Relaxed surfaces of Pd2Au (C2/c)

Miller indices refer to the conventional cell with roughly a = 8.5 Å, b = 4.9 Å, c = 5.5 Å, beta = 121.5°. A slab's termination, or an adsorbate's site, needn't be the most stable one. Unless it was free, the lattice is the bulk crystal's, which may come from another functional.

A (001) slab (4 Au and 8 Pd atoms), relaxed in RPBE:
12
Lattice="4.9303 0 0 -2.4369 4.2859 0 0 0 21.4138" pbc="T T F"
Au 1.622 1.422 7.101
Pd -0.826 2.858 7.177
Pd 1.653 4.277 7.185
Pd 0.856 0.003 9.538
Au 3.33 1.444 9.524
Pd 0.865 2.866 9.522
Pd 1.657 1.403 11.876
Pd -0.789 2.826 11.892
Au 1.676 4.248 11.89
Pd 3.354 1.415 14.229
Pd 0.902 2.834 14.237
Au -1.546 4.27 14.313

A (001) slab with OH added as an adsorbate (12 Au, 1 H, 1 O and 24 Pd atoms), relaxed in RPBE with the first 18 atoms held:
38
Lattice="-7.3671 4.2859 0 -0.0565 -8.5719 0 0 0 21.4138" pbc="T T F"
Pd -0.882 -5.714 5.927
Pd -3.334 -4.295 5.935
Au -5.801 -2.864 5.851
Au -0.871 -2.864 5.851
Pd -3.319 -1.428 5.927
Pd -5.77 -0.009 5.935
Pd -0.84 -0.009 5.935
Au -3.308 1.422 5.851
Pd -5.756 2.858 5.927
Au -1.657 -7.128 8.274
Pd -4.122 -5.706 8.272
Pd -6.567 -4.283 8.288
Pd -1.637 -4.283 8.288
Au -4.093 -2.842 8.274
Pd -6.559 -1.42 8.272
Pd -1.628 -1.42 8.272
Pd -4.074 0.003 8.288
Au -6.53 1.444 8.274
Pd -5.777 -2.899 10.623
Pd -0.845 -2.907 10.621
Pd -3.291 -1.479 10.633
Au -5.751 -0.061 10.633
Au -0.834 -0.049 10.624
Pd -3.268 1.418 10.6
Pd -5.717 2.808 10.615
Pd -0.824 -5.748 10.705
Au -3.325 -4.308 10.693
Pd -1.676 -7.191 12.974
Pd -4.123 -5.779 12.984
Au -6.616 -4.426 12.991
Pd -6.58 -1.53 13.038
Pd -1.65 -1.504 12.963
Au -4.037 0.011 12.971
Pd -6.548 1.353 12.953
Au -1.644 -4.335 13.096
Pd -4.139 -2.931 13.054
O -5.353 -2.2 14.693
H -4.898 -1.416 15.057

A (001) slab with OH added as an adsorbate (12 Au, 1 H, 1 O and 24 Pd atoms), relaxed in RPBE with the first 18 atoms held:
38
Lattice="-7.3671 4.2859 0 -0.0565 -8.5719 0 0 0 21.4138" pbc="T T F"
Pd -0.882 -5.714 5.927
Pd -3.334 -4.295 5.935
Au -5.801 -2.864 5.851
Au -0.871 -2.864 5.851
Pd -3.319 -1.428 5.927
Pd -5.77 -0.009 5.935
Pd -0.84 -0.009 5.935
Au -3.308 1.422 5.851
Pd -5.756 2.858 5.927
Au -1.657 -7.128 8.274
Pd -4.122 -5.706 8.272
Pd -6.567 -4.283 8.288
Pd -1.637 -4.283 8.288
Au -4.093 -2.842 8.274
Pd -6.559 -1.42 8.272
Pd -1.628 -1.42 8.272
Pd -4.074 0.003 8.288
Au -6.53 1.444 8.274
Au -3.313 -4.312 10.641
Pd -0.841 -2.873 10.619
Pd -3.289 -1.445 10.633
Au -0.815 -0.021 10.632
Pd -3.278 1.417 10.622
Pd -5.717 2.839 10.629
Pd -0.836 -5.734 10.667
Pd -5.769 -2.852 10.661
Au -5.76 -0.034 10.659
Pd -1.651 -7.136 12.964
Pd -4.097 -5.726 12.983
Au -6.55 -4.325 13.035
Au -1.63 -4.27 13.049
Pd -4.087 -2.858 12.974
Pd -1.607 -1.438 12.968
Au -4.033 0.009 13.044
Pd -6.514 1.431 12.967
Pd -6.536 -1.449 13.103
O -6.536 -1.546 15.087
H -6.079 -0.745 15.405

A (001) slab with O2H added as an adsorbate (12 Au, 1 H, 2 O and 24 Pd atoms), relaxed in RPBE with the first 18 atoms held:
39
Lattice="-7.3671 4.2859 0 -0.0565 -8.5719 0 0 0 21.4138" pbc="T T F"
Pd -0.882 -5.714 5.927
Pd -3.334 -4.295 5.935
Au -5.801 -2.864 5.851
Au -0.871 -2.864 5.851
Pd -3.319 -1.428 5.927
Pd -5.77 -0.009 5.935
Pd -0.84 -0.009 5.935
Au -3.308 1.422 5.851
Pd -5.756 2.858 5.927
Au -1.657 -7.128 8.274
Pd -4.122 -5.706 8.272
Pd -6.567 -4.283 8.288
Pd -1.637 -4.283 8.288
Au -4.093 -2.842 8.274
Pd -6.559 -1.42 8.272
Pd -1.628 -1.42 8.272
Pd -4.074 0.003 8.288
Au -6.53 1.444 8.274
Pd -0.855 -5.74 10.621
Pd -5.775 -2.871 10.643
Pd -0.853 -2.865 10.606
Au -5.753 -0.031 10.637
Au -0.847 -0.029 10.624
Pd -5.726 2.84 10.64
Au -3.327 -4.311 10.652
Pd -3.307 -1.472 10.703
Pd -3.296 1.433 10.656
Pd -1.663 -7.139 12.968
Pd -4.11 -5.7 13.037
Au -6.613 -4.3 13.007
Au -1.569 -4.296 13.003
Pd -6.537 -1.447 12.974
Pd -1.631 -1.438 12.984
Pd -6.529 1.431 12.95
Pd -4.095 -2.873 13.093
Au -4.069 0.017 13.072
O -4.162 -3.28 15.069
O -4.087 -4.711 15.301
H -3.133 -4.826 15.509

A (001) slab with O2H added as an adsorbate (12 Au, 1 H, 2 O and 24 Pd atoms), relaxed in RPBE with the first 18 atoms held:
39
Lattice="-7.3671 4.2859 0 -0.0565 -8.5719 0 0 0 21.4138" pbc="T T F"
Pd -0.882 -5.714 5.927
Pd -3.334 -4.295 5.935
Au -5.801 -2.864 5.851
Au -0.871 -2.864 5.851
Pd -3.319 -1.428 5.927
Pd -5.77 -0.009 5.935
Pd -0.84 -0.009 5.935
Au -3.308 1.422 5.851
Pd -5.756 2.858 5.927
Au -1.657 -7.128 8.274
Pd -4.122 -5.706 8.272
Pd -6.567 -4.283 8.288
Pd -1.637 -4.283 8.288
Au -4.093 -2.842 8.274
Pd -6.559 -1.42 8.272
Pd -1.628 -1.42 8.272
Pd -4.074 0.003 8.288
Au -6.53 1.444 8.274
Pd -5.768 -2.878 10.634
Pd -0.841 -2.879 10.626
Au -5.749 -0.047 10.645
Au -0.828 -0.032 10.626
Pd -3.273 1.419 10.607
Pd -5.713 2.829 10.622
Pd -0.837 -5.74 10.65
Au -3.316 -4.304 10.675
Pd -3.285 -1.471 10.669
Pd -1.627 -7.138 12.969
Pd -4.081 -5.715 12.988
Au -6.566 -4.335 13.008
Pd -6.504 -1.461 13.021
Pd -1.603 -1.444 12.978
Au -4.023 0.053 13.011
Pd -6.508 1.425 12.959
Au -1.581 -4.299 13.067
Pd -4.091 -2.834 13.092
O -4.288 -2.644 15.084
O -5.542 -2.011 15.414
H -6.113 -2.789 15.598

A (001) slab with O2H added as an adsorbate (12 Au, 1 H, 2 O and 24 Pd atoms), relaxed in RPBE with the first 18 atoms held:
39
Lattice="-7.3671 4.2859 0 -0.0565 -8.5719 0 0 0 21.4138" pbc="T T F"
Pd -0.882 -5.714 5.927
Pd -3.334 -4.295 5.935
Au -5.801 -2.864 5.851
Au -0.871 -2.864 5.851
Pd -3.319 -1.428 5.927
Pd -5.77 -0.009 5.935
Pd -0.84 -0.009 5.935
Au -3.308 1.422 5.851
Pd -5.756 2.858 5.927
Au -1.657 -7.128 8.274
Pd -4.122 -5.706 8.272
Pd -6.567 -4.283 8.288
Pd -1.637 -4.283 8.288
Au -4.093 -2.842 8.274
Pd -6.559 -1.42 8.272
Pd -1.628 -1.42 8.272
Pd -4.074 0.003 8.288
Au -6.53 1.444 8.274
Pd -5.79 -2.888 10.609
Pd -0.851 -2.89 10.63
Pd -3.304 -1.473 10.646
Au -5.757 -0.048 10.64
Au -0.849 -0.034 10.622
Pd -3.276 1.436 10.596
Pd -5.727 2.82 10.616
Pd -0.833 -5.73 10.709
Au -3.334 -4.297 10.689
Pd -1.683 -7.149 12.976
Pd -4.134 -5.735 12.989
Au -6.626 -4.393 12.977
Pd -6.593 -1.494 13.047
Pd -1.659 -1.463 12.973
Au -4.046 0.05 12.976
Pd -6.556 1.387 12.961
Au -1.659 -4.294 13.101
Pd -4.154 -2.866 13.053
O -5.469 -2.273 14.71
H -4.544 -0.711 15.339
O -5.025 -1.439 15.802
